Relaxed structures from a DFT study of the Si vacancy at the C core of the basal 90° Shockley partial in SiC (P63mc)

They can include metastable forms and reference structures, such as a clean host or a free molecule. Learned potentials proposed many of the starting structures, and made any amorphous part.

The defect in the dipole's cell (C448Si447, charge -1, net moment 1 μB), relaxed in r2SCAN:
895
Lattice="19.5527 -20.1928 -1.5565 17.7566 20.1928 1.5522 0 0 12.3107" pbc="T T T"
C 8.9 -5.498 -0.066
C 17.577 -17.966 -0.012
Si 19.368 -17.342 -0.006
C 19.452 -15.449 -0.007
Si 15.937 -14.797 -0.01
Si 21.24 -14.822 -0.006
C 15.969 -12.908 -0.01
C 21.282 -12.919 -0.009
Si 14.204 -12.278 -0.012
Si 19.511 -12.288 -0.009
Si 24.85 -12.304 -0.014
C 14.205 -10.407 -0.014
C 19.52 -10.396 -0.01
C 24.864 -10.392 -0.01
Si 12.429 -9.793 -0.016
Si 17.742 -9.767 -0.011
Si 23.083 -9.752 -0.01
Si 28.433 -9.76 -0.012
C 12.415 -7.924 -0.023
C 17.723 -7.876 -0.012
C 23.077 -7.842 -0.009
C 28.443 -7.829 -0.006
Si 8.888 -7.345 -0.036
Si 14.175 -7.291 -0.016
Si 19.49 -7.241 -0.01
Si 24.859 -7.196 -0.007
Si 30.237 -7.206 -0.015
C 14.14 -5.424 -0.016
C 19.439 -5.352 -0.01
C 24.831 -5.284 -0.003
C 30.263 -5.288 -0.019
Si 10.66 -4.888 -0.027
Si 5.423 -4.8 -0.022
Si 15.878 -4.752 -0.011
Si 21.202 -4.705 -0.01
Si 32.085 -4.69 -0.01
Si 26.62 -4.617 0.032
C 10.694 -3.071 -0.025
C 5.507 -2.913 -0.017
C 15.783 -2.864 -0.006
C 21.088 -2.811 -0.013
C 32.166 -2.784 -0.015
Si 13.99 -2.262 0
Si 3.805 -2.232 0.012
Si 19.265 -2.199 -0.008
Si 24.642 -2.115 0.012
Si 30.377 -2.108 -0.028
C 13.752 -0.379 0.009
C 19.054 -0.314 -0.006
C 36.013 -0.304 -0.004
C 26.565 -2.683 0.092
C 4.069 -0.34 0.073
Si 5.96 0.249 0.129
Si 11.882 0.173 0.1
Si 27.168 0.537 0.371
C 8.112 -2.982 1.347
Si 25.077 0.535 1.403
C 20.227 -17.979 1.536
Si 22.035 -17.359 1.542
C 22.115 -15.462 1.535
C 16.804 -15.434 1.529
Si 18.582 -14.809 1.53
Si 23.915 -14.844 1.531
C 13.324 -12.886 1.528
C 18.622 -12.913 1.529
C 23.95 -12.931 1.528
Si 16.855 -12.283 1.527
Si 22.176 -12.292 1.53
C 11.549 -10.414 1.524
C 16.861 -10.402 1.526
C 22.19 -10.391 1.529
C 27.539 -10.403 1.527
Si 9.773 -9.806 1.522
Si 15.085 -9.78 1.526
Si 20.407 -9.761 1.529
Si 25.76 -9.75 1.529
C 9.768 -7.944 1.508
C 15.067 -7.901 1.523
C 20.392 -7.862 1.529
C 25.763 -7.828 1.531
Si 11.534 -7.327 1.522
Si 16.825 -7.259 1.526
Si 22.167 -7.223 1.53
Si 27.55 -7.186 1.537
C 11.519 -5.474 1.524
C 6.275 -5.438 1.512
C 16.777 -5.376 1.528
C 22.121 -5.329 1.531
C 27.559 -5.266 1.548
Si 8.053 -4.841 1.451
Si 13.256 -4.801 1.524
Si 18.528 -4.727 1.529
Si 23.893 -4.674 1.534
Si 29.387 -4.656 1.534
C 2.897 -2.865 1.541
C 13.197 -2.935 1.536
C 18.416 -2.835 1.531
C 23.777 -2.78 1.535
C 29.457 -2.759 1.534
Si 6.409 -2.33 1.52
Si 11.424 -2.319 1.523
Si 16.609 -2.22 1.536
Si 21.938 -2.174 1.531
Si 33.121 -2.175 1.528
C 16.384 -0.337 1.549
C 21.692 -0.292 1.528
C 33.361 -0.282 1.501
Si 19.889 0.327 1.537
Si 35.163 0.335 1.525
Si 29.926 0.394 1.525
C 14.366 2.164 1.547
C 19.721 2.22 1.539
C 8.854 2.332 1.504
Si 10.703 2.685 1.535
Si 16.136 2.81 1.543
Si 21.463 2.865 1.538
Si 31.856 2.892 1.545
C 10.668 4.638 1.539
C 5.24 4.706 1.544
C 16.058 4.704 1.542
C 21.392 4.75 1.544
C 31.919 4.777 1.544
Si 7.048 5.32 1.522
Si 12.45 5.295 1.542
Si 17.828 5.35 1.542
Si 28.423 5.457 1.548
C 7.072 7.241 1.533
C 12.437 7.217 1.543
C 17.794 7.248 1.543
C 23.117 7.284 1.546
C 28.424 7.32 1.542
Si 10.651 7.85 1.541
Si 16.007 7.863 1.543
Si 21.34 7.889 1.544
Si 26.649 7.917 1.547
C 10.657 9.772 1.544
C 16.006 9.761 1.544
C 21.33 9.768 1.542
C 26.644 9.776 1.536
Si 14.229 10.398 1.545
Si 19.56 10.398 1.543
Si 24.869 10.388 1.539
C 14.254 12.307 1.548
C 19.577 12.289 1.544
C 24.87 12.255 1.533
Si 16.044 12.928 1.547
Si 21.354 12.905 1.541
C 16.1 14.823 1.55
C 21.399 14.787 1.542
Si 17.898 15.45 1.55
Si 27.663 -2.093 1.608
C 11.17 -0.535 1.584
C 1.349 -0.314 1.552
Si 3.16 0.306 1.568
Si 14.539 0.264 1.569
C 3.346 2.199 1.556
C 30.081 2.287 1.559
C 24.908 2.387 1.551
Si 5.172 2.805 1.555
Si 26.659 2.991 1.602
C 26.662 4.846 1.573
Si 23.143 5.405 1.55
C 18.01 17.347 1.556
Si 16.261 17.994 1.553
C 28.156 -0.239 1.737
C 6.796 -0.486 1.766
C 8.196 -0.473 2.55
Si 8.86 -2.279 2.874
Si 8.887 -7.331 3.04
C 8.885 -5.474 3.012
Si 10.627 -4.831 3.045
Si 24.683 -2.119 3.044
C 24.41 -0.236 3
C 30.82 -0.25 3.015
Si 22.551 0.36 3.047
Si 7.891 2.784 3.035
C 17.572 -17.965 3.068
Si 19.364 -17.341 3.073
C 19.449 -15.448 3.07
Si 15.947 -14.784 3.068
Si 21.238 -14.82 3.072
C 15.976 -12.9 3.068
C 21.28 -12.918 3.069
Si 14.207 -12.28 3.068
Si 19.509 -12.288 3.069
Si 24.849 -12.301 3.067
C 14.207 -10.41 3.066
C 19.52 -10.396 3.068
C 24.864 -10.39 3.068
Si 12.432 -9.798 3.062
Si 17.741 -9.768 3.067
Si 23.082 -9.752 3.068
Si 28.433 -9.758 3.069
C 12.422 -7.933 3.057
C 17.722 -7.877 3.066
C 23.077 -7.842 3.069
C 28.443 -7.828 3.076
Si 14.177 -7.29 3.062
Si 19.489 -7.242 3.067
Si 24.859 -7.197 3.07
Si 30.237 -7.206 3.077
C 14.142 -5.421 3.063
C 19.438 -5.353 3.069
C 24.834 -5.287 3.07
C 30.265 -5.289 3.085
Si 5.424 -4.801 3.059
Si 15.877 -4.75 3.067
Si 21.2 -4.707 3.069
Si 32.091 -4.698 3.075
Si 26.623 -4.619 3.076
C 10.594 -2.957 3.053
C 5.514 -2.921 3.063
C 15.78 -2.86 3.075
C 21.082 -2.816 3.069
C 32.185 -2.803 3.079
C 26.573 -2.687 3.079
Si 13.983 -2.254 3.074
Si 3.8 -2.239 3.077
Si 19.263 -2.2 3.07
Si 30.415 -2.112 3.071
C 13.7 -0.377 3.136
C 3.98 -0.34 3.11
C 19.044 -0.316 3.068
C 36.002 -0.302 3.076
Si 11.76 0.171 3.124
Si 0.506 0.322 3.094
Si 17.237 0.305 3.077
Si 32.564 0.359 3.053
C 11.638 2.09 3.087
C 6.044 2.157 3.09
C 17.063 2.2 3.077
C 22.351 2.247 3.079
C 32.708 2.253 3.077
C 27.524 2.376 3.148
Si 13.428 2.757 3.086
Si 18.816 2.84 3.076
Si 24.067 2.93 3.1
Si 34.483 2.869 3.078
Si 29.274 2.998 3.093
C 7.927 4.695 3.065
C 13.364 4.667 3.082
C 18.736 4.729 3.079
C 24.027 4.802 3.1
C 29.297 4.849 3.083
Si 9.749 5.279 3.072
Si 15.144 5.324 3.081
Si 20.495 5.373 3.081
Si 25.779 5.446 3.106
Si 31.068 5.434 3.082
C 9.754 7.212 3.08
C 15.116 7.232 3.082
C 20.461 7.263 3.082
C 25.768 7.311 3.09
Si 7.975 7.868 3.078
Si 13.327 7.853 3.082
Si 18.68 7.877 3.081
Si 23.993 7.907 3.085
Si 29.309 7.918 3.081
C 13.331 9.764 3.084
C 18.673 9.765 3.082
C 23.985 9.773 3.078
Si 11.553 10.417 3.084
Si 16.899 10.397 3.083
Si 22.215 10.397 3.08
C 11.57 12.343 3.087
C 16.922 12.297 3.085
C 22.225 12.278 3.079
Si 13.369 12.949 3.085
Si 18.705 12.92 3.084
Si 24.001 12.883 3.071
C 18.76 14.81 3.086
C 13.415 14.85 3.086
Si 20.549 15.433 3.083
Si 15.227 15.466 3.088
C 15.332 17.365 3.089
Si 18.92 17.981 3.095
Si 5.777 0.26 3.153
Si 27.875 0.564 3.444
Si 8.333 0.26 4.301
Si 8.034 -4.845 4.544
C 8.077 -2.983 4.473
Si 29.969 0.539 4.473
C 8.774 2.117 4.536
C 20.225 -17.978 4.612
Si 22.03 -17.357 4.618
C 22.112 -15.46 4.611
C 16.802 -15.437 4.608
Si 18.581 -14.81 4.61
Si 23.911 -14.841 4.608
C 13.321 -12.893 4.607
C 18.621 -12.914 4.608
C 23.948 -12.93 4.605
Si 16.855 -12.283 4.608
Si 22.175 -12.291 4.608
C 11.549 -10.413 4.601
C 16.86 -10.401 4.606
C 22.189 -10.391 4.607
C 27.539 -10.402 4.606
Si 9.773 -9.805 4.596
Si 15.085 -9.778 4.604
Si 20.408 -9.76 4.607
Si 25.76 -9.749 4.607
C 9.768 -7.944 4.58
C 15.066 -7.898 4.602
C 20.394 -7.86 4.606
C 25.762 -7.826 4.61
Si 11.533 -7.324 4.586
Si 16.826 -7.258 4.604
Si 22.17 -7.221 4.607
Si 27.546 -7.176 4.615
C 6.267 -5.451 4.592
C 11.515 -5.466 4.578
C 16.777 -5.376 4.606
C 22.128 -5.324 4.608
C 27.537 -5.242 4.627
Si 13.253 -4.803 4.597
Si 18.528 -4.727 4.608
Si 23.905 -4.667 4.607
Si 29.341 -4.604 4.61
C 2.899 -2.86 4.618
C 13.191 -2.926 4.608
C 18.417 -2.836 4.61
C 23.811 -2.765 4.598
C 29.339 -2.63 4.606
Si 11.422 -2.369 4.612
Si 6.396 -2.282 4.603
Si 16.614 -2.219 4.611
Si 21.95 -2.172 4.601
Si 33.132 -2.176 4.61
C 1.36 -0.315 4.641
C 16.409 -0.334 4.62
C 21.693 -0.292 4.577
C 33.362 -0.283 4.608
Si 14.589 0.276 4.625
Si 19.889 0.327 4.597
Si 35.161 0.336 4.618
Si 25.117 0.388 4.599
C 3.356 2.195 4.643
C 14.39 2.174 4.619
C 19.716 2.22 4.613
C 24.955 2.285 4.632
C 30.139 2.389 4.622
Si 10.671 2.678 4.599
Si 5.186 2.796 4.645
Si 16.151 2.817 4.617
Si 21.457 2.865 4.615
Si 31.89 2.935 4.618
C 10.647 4.62 4.616
C 5.244 4.702 4.63
C 16.066 4.71 4.619
C 21.39 4.751 4.62
C 26.66 4.833 4.649
C 31.938 4.806 4.619
Si 7.049 5.325 4.614
Si 12.444 5.288 4.617
Si 17.833 5.353 4.619
Si 23.137 5.418 4.626
Si 28.423 5.447 4.631
C 7.071 7.244 4.619
C 12.432 7.213 4.62
C 17.796 7.25 4.62
C 23.113 7.292 4.623
C 28.424 7.314 4.622
Si 10.65 7.854 4.618
Si 16.01 7.866 4.619
Si 21.338 7.893 4.62
Si 26.65 7.916 4.625
C 10.657 9.775 4.622
C 16.007 9.763 4.621
C 21.329 9.77 4.619
C 26.644 9.775 4.614
Si 14.229 10.401 4.622
Si 19.559 10.399 4.62
Si 24.87 10.39 4.615
C 14.253 12.31 4.624
C 19.577 12.289 4.622
C 24.871 12.26 4.609
Si 16.044 12.929 4.624
Si 21.354 12.905 4.619
C 16.1 14.824 4.626
C 21.399 14.787 4.619
Si 17.898 15.452 4.626
C 18.009 17.35 4.632
Si 16.258 17.994 4.63
Si 27.38 -2.064 4.674
C 6.583 -0.383 4.704
Si 3.18 0.302 4.668
Si 26.666 2.973 4.675
C 11.02 -0.541 4.818
C 26.893 -0.232 4.799
C 9.486 -0.541 5.497
Si 8.98 -2.375 5.959
C 17.576 -17.966 6.144
C 19.45 -15.449 6.149
Si 15.937 -14.797 6.146
Si 21.238 -14.822 6.15
C 15.969 -12.908 6.145
C 21.28 -12.919 6.147
Si 14.204 -12.278 6.144
Si 19.51 -12.287 6.146
Si 24.85 -12.305 6.143
C 14.205 -10.407 6.141
C 19.52 -10.396 6.145
C 24.864 -10.393 6.146
Si 12.43 -9.793 6.139
Si 17.742 -9.767 6.144
Si 23.083 -9.753 6.146
Si 28.434 -9.757 6.144
C 12.416 -7.923 6.133
C 17.724 -7.876 6.143
C 23.077 -7.842 6.147
C 28.444 -7.828 6.149
Si 8.886 -7.345 6.115
Si 14.174 -7.286 6.139
Si 19.491 -7.241 6.145
Si 24.859 -7.196 6.149
Si 30.237 -7.206 6.141
C 8.893 -5.497 6.085
C 14.137 -5.412 6.141
C 19.441 -5.352 6.145
C 30.264 -5.288 6.136
Si 10.65 -4.885 6.128
Si 5.418 -4.804 6.129
Si 15.878 -4.751 6.144
Si 21.203 -4.705 6.145
Si 32.085 -4.69 6.145
C 10.658 -3.056 6.136
C 5.497 -2.921 6.128
C 21.09 -2.811 6.142
C 32.166 -2.784 6.14
Si 13.993 -2.258 6.148
Si 19.269 -2.198 6.146
Si 30.378 -2.108 6.127
C 19.06 -0.313 6.148
C 24.232 -0.26 6.103
C 30.643 -0.217 6.08
Si 22.487 0.351 6.127
Si 32.497 0.369 6.125
C 11.682 2.119 6.14
Si 7.944 2.74 6.115
Si 13.458 2.787 6.149
C 7.947 4.662 6.144
Si 23.998 12.877 6.149
Si 19.366 -17.342 6.15
C 24.831 -5.284 6.153
Si 26.62 -4.617 6.187
C 15.781 -2.861 6.151
C 26.565 -2.683 6.247
Si 3.798 -2.234 6.164
Si 24.642 -2.115 6.167
C 13.788 -0.371 6.173
C 4.044 -0.34 6.229
C 36.012 -0.304 6.151
Si 11.989 0.22 6.199
Si 0.501 0.323 6.17
Si 17.243 0.308 6.158
C 6.086 2.154 6.196
C 17.065 2.202 6.159
C 22.342 2.247 6.15
C 32.696 2.254 6.156
C 27.512 2.353 6.227
Si 18.819 2.839 6.156
Si 24.061 2.935 6.154
Si 29.266 2.946 6.176
Si 34.479 2.866 6.16
C 13.377 4.685 6.156
C 18.737 4.729 6.158
C 24.024 4.803 6.158
C 29.291 4.818 6.168
Si 9.754 5.284 6.151
Si 15.154 5.333 6.156
Si 20.496 5.373 6.159
Si 25.779 5.443 6.18
Si 31.061 5.423 6.16
C 9.755 7.215 6.157
C 15.121 7.238 6.159
C 20.461 7.263 6.159
C 25.767 7.31 6.166
Si 7.975 7.871 6.157
Si 13.331 7.856 6.157
Si 18.68 7.877 6.159
Si 23.992 7.906 6.162
Si 29.308 7.919 6.159
C 13.333 9.764 6.16
C 18.673 9.766 6.159
C 23.984 9.772 6.155
Si 11.555 10.413 6.162
Si 16.899 10.398 6.16
Si 22.213 10.395 6.157
C 11.576 12.332 6.165
C 16.922 12.297 6.162
C 22.222 12.275 6.156
Si 13.372 12.947 6.165
Si 18.704 12.92 6.161
C 13.421 14.847 6.168
C 18.76 14.811 6.163
Si 20.548 15.435 6.161
Si 15.23 15.465 6.167
C 15.339 17.363 6.17
Si 18.92 17.982 6.174
Si 5.916 0.253 6.284
Si 27.168 0.537 6.527
Si 9.411 0.21 7.332
C 8.081 -3.016 7.515
Si 8.039 -4.865 7.608
Si 25.076 0.535 7.559
C 8.966 2.107 7.582
C 20.226 -17.979 7.692
Si 22.034 -17.36 7.697
C 22.113 -15.463 7.69
C 16.803 -15.434 7.684
Si 18.581 -14.809 7.686
Si 23.914 -14.846 7.685
C 13.324 -12.886 7.683
C 18.621 -12.913 7.685
C 23.949 -12.934 7.683
Si 16.855 -12.283 7.683
Si 22.176 -12.293 7.685
C 11.549 -10.414 7.679
C 16.86 -10.401 7.681
C 22.19 -10.392 7.685
C 27.54 -10.404 7.682
Si 9.773 -9.805 7.676
Si 15.085 -9.78 7.68
Si 20.408 -9.761 7.684
Si 25.761 -9.751 7.684
C 9.767 -7.942 7.662
C 15.067 -7.9 7.676
C 20.393 -7.862 7.684
C 25.763 -7.828 7.687
Si 11.533 -7.327 7.675
Si 16.827 -7.259 7.681
Si 22.168 -7.224 7.685
Si 27.551 -7.186 7.692
C 6.263 -5.45 7.667
C 11.515 -5.47 7.675
C 16.779 -5.376 7.682
C 22.121 -5.33 7.686
C 27.559 -5.266 7.703
Si 13.247 -4.792 7.678
Si 18.53 -4.727 7.684
Si 23.893 -4.674 7.689
Si 29.387 -4.656 7.689
C 2.895 -2.868 7.697
C 13.177 -2.903 7.687
C 18.42 -2.835 7.685
C 23.777 -2.78 7.691
C 29.457 -2.759 7.689
Si 6.379 -2.354 7.673
Si 11.401 -2.316 7.669
Si 16.617 -2.219 7.688
Si 21.939 -2.174 7.687
Si 33.121 -2.175 7.683
C 11.159 -0.425 7.726
C 1.344 -0.316 7.71
C 16.402 -0.334 7.703
C 21.693 -0.292 7.684
C 33.361 -0.282 7.657
Si 3.151 0.305 7.729
Si 14.581 0.279 7.723
Si 19.891 0.328 7.693
Si 35.163 0.335 7.681
Si 29.926 0.393 7.68
C 3.346 2.198 7.714
C 14.38 2.175 7.701
C 19.721 2.22 7.695
C 30.081 2.287 7.714
C 24.908 2.387 7.706
Si 5.176 2.802 7.71
Si 10.753 2.756 7.674
Si 16.148 2.818 7.698
Si 21.464 2.865 7.694
Si 31.856 2.892 7.7
C 5.242 4.705 7.702
C 10.684 4.662 7.691
C 16.064 4.711 7.697
C 21.392 4.75 7.699
C 26.662 4.846 7.728
C 31.919 4.777 7.699
Si 7.052 5.315 7.679
Si 12.465 5.312 7.697
Si 17.833 5.353 7.697
Si 23.143 5.405 7.705
Si 28.423 5.457 7.703
C 7.073 7.237 7.692
C 12.441 7.226 7.698
C 17.796 7.25 7.698
C 23.117 7.284 7.701
C 28.424 7.32 7.697
Si 10.652 7.853 7.697
Si 16.01 7.867 7.699
Si 21.34 7.889 7.699
Si 26.649 7.917 7.702
C 10.658 9.774 7.701
C 16.007 9.763 7.7
C 21.33 9.767 7.696
C 26.644 9.777 7.691
Si 14.229 10.399 7.701
Si 19.559 10.397 7.698
Si 24.869 10.388 7.693
C 14.254 12.308 7.703
C 19.575 12.288 7.699
C 24.869 12.255 7.687
Si 16.044 12.928 7.702
Si 21.352 12.903 7.696
C 16.101 14.823 7.705
C 21.396 14.784 7.696
Si 17.899 15.45 7.704
C 18.01 17.347 7.711
Si 16.262 17.994 7.708
Si 27.663 -2.093 7.763
Si 26.659 2.991 7.757
C 6.724 -0.514 7.893
C 28.156 -0.239 7.892
C 8.236 -0.506 8.564
Si 8.819 -2.334 9.068
Si 7.94 2.719 9.145
C 17.572 -17.965 9.223
Si 19.363 -17.341 9.228
C 19.448 -15.448 9.226
Si 15.947 -14.784 9.224
Si 21.237 -14.821 9.226
C 15.975 -12.9 9.223
C 21.279 -12.918 9.224
Si 14.207 -12.28 9.223
Si 19.509 -12.288 9.224
Si 24.852 -12.307 9.219
C 14.207 -10.409 9.22
C 19.52 -10.396 9.223
C 24.866 -10.394 9.223
Si 12.432 -9.798 9.217
Si 17.741 -9.768 9.222
Si 23.084 -9.754 9.223
Si 28.434 -9.759 9.224
C 12.422 -7.933 9.209
C 17.722 -7.877 9.221
C 23.077 -7.843 9.224
C 28.444 -7.829 9.232
Si 8.886 -7.336 9.197
Si 14.177 -7.29 9.213
Si 19.49 -7.242 9.223
Si 24.86 -7.197 9.225
Si 30.237 -7.206 9.233
C 8.883 -5.479 9.17
C 14.143 -5.418 9.209
C 19.438 -5.353 9.224
C 24.834 -5.287 9.225
C 30.265 -5.289 9.241
Si 5.42 -4.811 9.218
Si 10.624 -4.834 9.194
Si 15.88 -4.751 9.22
Si 21.201 -4.707 9.224
Si 32.091 -4.698 9.231
Si 26.623 -4.619 9.232
C 5.506 -2.934 9.227
C 10.586 -2.949 9.195
C 15.785 -2.86 9.223
C 21.083 -2.816 9.224
C 32.186 -2.803 9.235
C 26.573 -2.687 9.234
Si 13.995 -2.256 9.227
Si 3.795 -2.246 9.237
Si 19.265 -2.2 9.226
Si 24.683 -2.119 9.199
Si 30.415 -2.113 9.226
C 19.046 -0.316 9.225
C 36.001 -0.303 9.233
C 24.409 -0.236 9.156
C 30.82 -0.25 9.17
Si 17.242 0.307 9.237
Si 22.551 0.361 9.203
Si 32.564 0.359 9.208
C 6.064 2.134 9.232
C 11.661 2.112 9.241
C 17.064 2.202 9.236
C 22.351 2.247 9.235
C 32.708 2.253 9.233
Si 13.447 2.776 9.245
Si 18.817 2.841 9.233
Si 34.483 2.869 9.234
Si 29.274 2.997 9.248
C 7.949 4.644 9.195
C 13.373 4.678 9.237
C 18.736 4.729 9.236
C 29.297 4.849 9.238
Si 9.756 5.275 9.228
Si 15.151 5.33 9.238
Si 20.495 5.374 9.237
Si 31.068 5.434 9.237
C 9.755 7.208 9.235
C 15.119 7.236 9.238
C 20.461 7.263 9.237
C 25.768 7.311 9.245
Si 7.976 7.867 9.232
Si 13.33 7.856 9.24
Si 18.68 7.877 9.237
Si 23.992 7.906 9.24
Si 29.308 7.918 9.236
C 13.331 9.765 9.241
C 18.672 9.765 9.237
C 23.984 9.772 9.233
Si 11.553 10.417 9.24
Si 16.899 10.397 9.239
Si 22.213 10.394 9.235
C 11.571 12.343 9.243
C 16.922 12.296 9.241
C 22.221 12.274 9.234
Si 13.369 12.949 9.241
Si 18.704 12.919 9.239
Si 23.996 12.876 9.226
C 18.759 14.809 9.242
C 13.415 14.85 9.242
Si 20.547 15.431 9.239
Si 15.227 15.466 9.243
C 15.332 17.365 9.245
C 13.727 -0.373 9.269
C 3.974 -0.347 9.272
Si 5.769 0.238 9.304
Si 11.868 0.205 9.302
Si 0.505 0.321 9.253
C 27.524 2.376 9.304
Si 24.067 2.93 9.256
C 24.027 4.802 9.255
Si 25.779 5.446 9.262
Si 18.918 17.98 9.251
Si 27.875 0.564 9.599
Si 8.349 0.216 10.368
Si 29.969 0.539 10.628
C 9.768 -7.945 10.736
Si 11.533 -7.325 10.739
C 11.518 -5.468 10.727
Si 8.034 -4.857 10.71
C 8.072 -3.004 10.655
C 21.692 -0.292 10.734
C 8.788 2.073 10.689
C 20.226 -17.977 10.765
Si 22.033 -17.356 10.77
C 22.114 -15.461 10.764
C 16.802 -15.436 10.763
Si 18.581 -14.81 10.765
Si 23.915 -14.845 10.759
C 13.321 -12.893 10.762
C 18.621 -12.914 10.764
C 23.95 -12.933 10.758
Si 16.855 -12.283 10.763
Si 22.176 -12.293 10.761
C 11.55 -10.414 10.756
C 16.86 -10.401 10.761
C 22.19 -10.392 10.762
C 27.538 -10.406 10.759
Si 9.774 -9.806 10.752
Si 15.085 -9.779 10.758
Si 20.408 -9.76 10.762
Si 25.761 -9.751 10.762
C 15.066 -7.899 10.755
C 20.394 -7.86 10.762
C 25.762 -7.827 10.765
Si 16.825 -7.259 10.759
Si 22.17 -7.221 10.763
Si 27.546 -7.177 10.771
C 6.266 -5.457 10.751
C 16.777 -5.376 10.76
C 22.128 -5.324 10.763
C 27.536 -5.242 10.782
Si 13.263 -4.814 10.751
Si 18.528 -4.727 10.762
Si 23.904 -4.667 10.762
Si 29.341 -4.605 10.766
C 2.899 -2.862 10.778
C 13.219 -2.945 10.752
C 18.416 -2.836 10.764
C 23.811 -2.765 10.754
C 29.339 -2.631 10.761
Si 11.461 -2.402 10.758
Si 6.399 -2.297 10.765
Si 16.613 -2.22 10.768
Si 21.95 -2.172 10.757
Si 33.131 -2.176 10.765
Si 27.38 -2.064 10.829
C 6.623 -0.402 10.844
C 1.362 -0.316 10.8
C 16.404 -0.335 10.774
C 33.361 -0.283 10.763
Si 3.185 0.3 10.828
Si 14.58 0.274 10.795
Si 19.888 0.327 10.755
Si 35.16 0.336 10.775
Si 25.117 0.388 10.755
C 3.36 2.192 10.794
C 14.384 2.171 10.78
C 19.716 2.219 10.77
C 24.955 2.285 10.787
C 30.139 2.389 10.777
Si 10.676 2.664 10.766
Si 5.192 2.784 10.789
Si 16.147 2.816 10.777
Si 21.457 2.865 10.772
Si 31.889 2.935 10.774
Si 26.666 2.973 10.831
C 10.647 4.61 10.77
C 5.248 4.692 10.777
C 16.064 4.708 10.776
C 21.389 4.751 10.776
C 26.66 4.833 10.804
C 31.938 4.806 10.775
Si 7.056 5.302 10.751
Si 12.443 5.284 10.775
Si 17.832 5.352 10.776
Si 23.136 5.418 10.782
Si 28.423 5.447 10.786
C 7.075 7.23 10.764
C 12.431 7.21 10.775
C 17.796 7.249 10.776
C 23.113 7.292 10.779
C 28.424 7.314 10.778
Si 10.649 7.85 10.775
Si 16.009 7.865 10.777
Si 21.337 7.892 10.777
Si 26.65 7.916 10.781
C 10.657 9.772 10.777
C 16.007 9.762 10.778
C 21.328 9.769 10.775
C 26.644 9.775 10.769
Si 14.229 10.401 10.779
Si 19.558 10.397 10.776
Si 24.869 10.389 10.771
C 14.253 12.31 10.78
C 19.575 12.288 10.777
C 24.87 12.257 10.765
Si 16.044 12.929 10.78
Si 21.352 12.902 10.775
C 16.1 14.824 10.781
C 21.396 14.783 10.776
Si 17.898 15.451 10.782
C 18.009 17.35 10.789
Si 16.258 17.994 10.786
C 11.088 -0.571 10.874
C 26.893 -0.232 10.954
C 9.624 -0.73 11.225
Si 9.044 -2.336 12.108
C 30.643 -0.217 12.235
C 24.232 -0.26 12.258
Si 0.502 0.323 12.325
Si 17.233 0.305 12.317
Si 22.487 0.351 12.283
Si 32.497 0.37 12.281
C 6.076 2.145 12.344
C 11.647 2.086 12.307
C 17.061 2.199 12.316
C 22.342 2.246 12.306
C 32.696 2.255 12.312
Si 7.914 2.722 12.265
Si 13.43 2.763 12.313
Si 18.816 2.837 12.313
Si 24.061 2.935 12.309
Si 29.266 2.946 12.331
Si 34.479 2.866 12.315
C 7.942 4.66 12.286
C 13.366 4.67 12.313
C 18.735 4.727 12.314
C 24.025 4.803 12.314
C 29.291 4.818 12.324
Si 9.752 5.27 12.309
Si 15.145 5.324 12.313
Si 20.495 5.372 12.315
Si 25.779 5.443 12.336
Si 31.061 5.423 12.315
C 9.754 7.208 12.312
C 15.117 7.232 12.314
C 20.461 7.262 12.316
C 25.768 7.31 12.321
Si 7.976 7.864 12.307
Si 13.328 7.851 12.314
Si 18.679 7.876 12.316
Si 23.992 7.906 12.317
Si 29.309 7.919 12.314
C 13.332 9.761 12.316
C 18.672 9.765 12.316
C 23.985 9.772 12.311
Si 11.555 10.412 12.317
Si 16.898 10.397 12.317
Si 22.213 10.394 12.313
C 11.576 12.331 12.32
C 16.922 12.297 12.318
C 22.221 12.273 12.312
Si 13.372 12.946 12.321
Si 18.704 12.92 12.317
Si 23.997 12.873 12.306
C 13.421 14.847 12.324
C 18.76 14.81 12.32
Si 20.548 15.434 12.318
Si 15.23 15.465 12.322
C 15.338 17.363 12.326
Si 18.921 17.981 12.332
C 27.512 2.354 12.382
